Relaxed surfaces of Ti2O3 (R-3c)

Miller indices refer to the conventional cell with roughly a = 5.1 Å, c = 13.6 Å. A slab's termination, or an adsorbate's site, needn't be the most stable one. Unless it was free, the lattice is the bulk crystal's, which may come from another functional.

A (01-12) slab with H added as an adsorbate (1 H, 12 O and 8 Ti atoms), relaxed in RPBE with the first 10 atoms held:
21
Lattice="5.1477 0 0 0 5.5573 0 0 0 20.8216" pbc="T T F"
O 3.432 1.145 6.114
O 4.289 3.923 6.114
Ti 4.968 2.171 6.68
Ti 2.753 4.95 6.68
O 0.965 0.536 7.153
O 1.609 3.314 7.153
Ti 2.577 1.69 7.904
Ti 5.145 4.468 7.904
O 4.324 2.634 8.499
O 3.398 5.413 8.499
O 1.751 1.701 9.786
O 0.842 4.484 9.798
Ti 0.058 2.602 10.363
Ti 2.576 5.434 10.415
O 4.215 1.028 11.123
O 3.585 3.806 11.09
Ti 0.186 4.915 11.614
Ti 2.538 2.161 11.963
O 0.95 3.19 12.144
O 1.717 0.429 12.166
H 3.281 2.328 13.512

A (01-12) slab (12 O and 8 Ti atoms), relaxed in RPBE with the first 10 atoms held:
20
Lattice="5.1477 0 0 0 5.5573 0 0 0 20.8216" pbc="T T F"
O 3.432 1.145 6.114
O 4.289 3.923 6.114
Ti 4.968 2.171 6.68
Ti 2.753 4.95 6.68
O 0.965 0.536 7.153
O 1.609 3.314 7.153
Ti 2.577 1.69 7.904
Ti 5.145 4.468 7.904
O 4.324 2.634 8.499
O 3.398 5.413 8.499
O 1.754 1.719 9.823
O 0.824 4.499 9.821
Ti 0.007 2.664 10.419
Ti 2.57 5.441 10.419
O 4.186 1.037 11.169
O 3.541 3.817 11.169
Ti 2.398 2.182 11.643
Ti 0.182 4.961 11.644
O 1.72 0.429 12.209
O 0.86 3.209 12.209
